Relaxed structures: CaSnO3/Ca0.5Pb0.5SnO3 on BaTiO3(001)

Each layer is strained to the substrate's lattice, and an alloy is one ordered cell. In a superlattice, the layers' middles were held while the interfaces relaxed.

Bulk Ca0.5Pb0.5SnO3, strained in its (001) plane, started from a⁻a⁻c⁻ tilts (Ca0.5Pb0.5SnO3), relaxed in r2SCAN:
{"group": "Pmma", "cell": {"a": 8.053, "b": 5.649, "c": 5.649}, "sites": [["Ca", "2e", 0.25, 0, 0.484], ["O", "2e", 0.25, 0, 0.8995], ["O", "2f", 0.25, 0.5, 0.5755], ["O", "8l", 0.0531, 0.2425, 0.2571], ["Pb", "2f", 0.25, 0.5, 0.0199], ["Sn", "2a", 0, 0, 0], ["Sn", "2d", 0, 0.5, 0.5]]}

A superlattice of the two layers (18 Ca, 72 O, 6 Pb and 24 Sn atoms), relaxed in r2SCAN:
120
Lattice="5.649 0 0 0 5.649 0 0 0 47.6838" pbc="T T T"
Sn 5.634 0.019 0.009
O 4.459 4.005 0.338
O 3.903 1.099 0.393
O 0.532 0 2.012
Pb 5.598 2.715 2.001
O 2.411 3.03 2.013
Ca 2.877 5.409 2.051
O 3.961 1.144 3.665
O 4.427 4.052 3.679
Sn 5.648 0.003 4.032
Sn 2.823 2.819 4.032
O 1.225 1.59 4.393
O 1.683 4.496 4.402
Ca 2.771 0.223 6.045
O 3.231 2.617 6.049
Pb 0.049 2.955 6.05
O 5.123 5.637 6.049
O 1.216 1.602 7.719
O 1.685 4.5 7.684
Sn 0 0 8.064
Sn 2.825 2.825 8.064
O 3.964 1.149 8.445
O 4.433 4.047 8.409
O 0.526 0.007 10.081
Pb 5.6 2.694 10.081
O 2.42 3.037 10.081
Ca 2.878 5.425 10.081
O 3.964 1.149 11.716
O 4.433 4.047 11.752
Sn 0 0 12.097
Sn 2.825 2.825 12.097
O 1.216 1.602 12.442
O 1.685 4.5 12.477
Ca 2.771 0.224 14.113
O 3.229 2.612 14.113
Pb 0.049 2.955 14.113
O 5.123 5.642 14.113
O 1.684 4.498 15.743
O 1.218 1.6 15.776
Sn 0 0 16.122
Sn 2.824 2.824 16.122
O 3.965 1.149 16.502
O 4.432 4.047 16.466
O 0.529 0.008 18.131
Pb 5.6 2.696 18.13
O 2.416 3.033 18.131
Ca 2.878 5.425 18.134
O 3.966 1.151 19.772
O 4.424 4.057 19.781
Sn 2.826 2.829 20.143
Sn 0 5.645 20.142
O 1.224 1.594 20.495
O 1.687 4.502 20.512
Ca 2.772 0.243 22.118
O 3.241 2.614 22.154
Pb 0.051 2.939 22.166
O 5.113 5.637 22.155
O 1.191 1.641 23.823
O 1.744 4.546 23.767
Sn 2.836 2.832 24.167
Sn 0.014 5.629 24.151
O 4.011 1.184 24.57
O 4.505 3.992 24.583
O 0.579 0.197 26.121
Ca 5.593 2.54 26.131
O 2.245 3.05 26.119
Ca 2.886 5.398 26.097
O 3.958 1.144 27.652
O 4.516 3.963 27.659
Sn 2.826 2.829 28.076
Sn 5.647 5.644 28.075
O 1.132 1.682 28.483
O 1.687 4.502 28.503
Ca 2.762 0.273 30.031
O 3.412 2.604 30.032
Ca 0.063 3.096 30.03
O 5.06 5.432 30.032
O 1.136 1.68 31.568
O 1.689 4.504 31.568
Sn 0 0 31.987
Sn 2.825 2.825 31.987
O 3.96 1.145 32.407
O 4.513 3.969 32.407
O 0.585 0.217 33.949
Ca 5.586 2.553 33.949
O 2.24 3.041 33.949
Ca 2.887 5.378 33.949
O 3.96 1.145 35.492
O 4.513 3.969 35.492
Sn 0 0 35.912
Sn 2.825 2.825 35.912
O 1.136 1.68 36.331
O 1.689 4.504 36.331
Ca 2.762 0.271 37.874
O 3.409 2.608 37.874
Ca 0.063 3.096 37.874
O 5.064 5.432 37.874
O 1.135 1.68 39.415
O 1.688 4.504 39.414
Sn 0 0.001 39.835
Sn 2.824 2.825 39.835
O 3.959 1.144 40.254
O 4.512 3.97 40.258
O 0.586 0.216 41.797
Ca 5.586 2.554 41.8
O 2.24 3.044 41.797
Ca 2.888 5.377 41.797
O 3.962 1.147 43.33
O 4.517 3.967 43.352
Sn 0.001 0.005 43.759
Sn 2.823 2.82 43.758
O 1.132 1.685 44.177
O 1.691 4.505 44.183
Ca 2.762 0.25 45.744
O 3.401 2.599 45.721
Ca 0.056 3.108 45.71
O 5.072 5.451 45.719
O 1.143 1.655 47.262
O 1.637 4.462 47.272
Sn 2.812 2.816 47.678
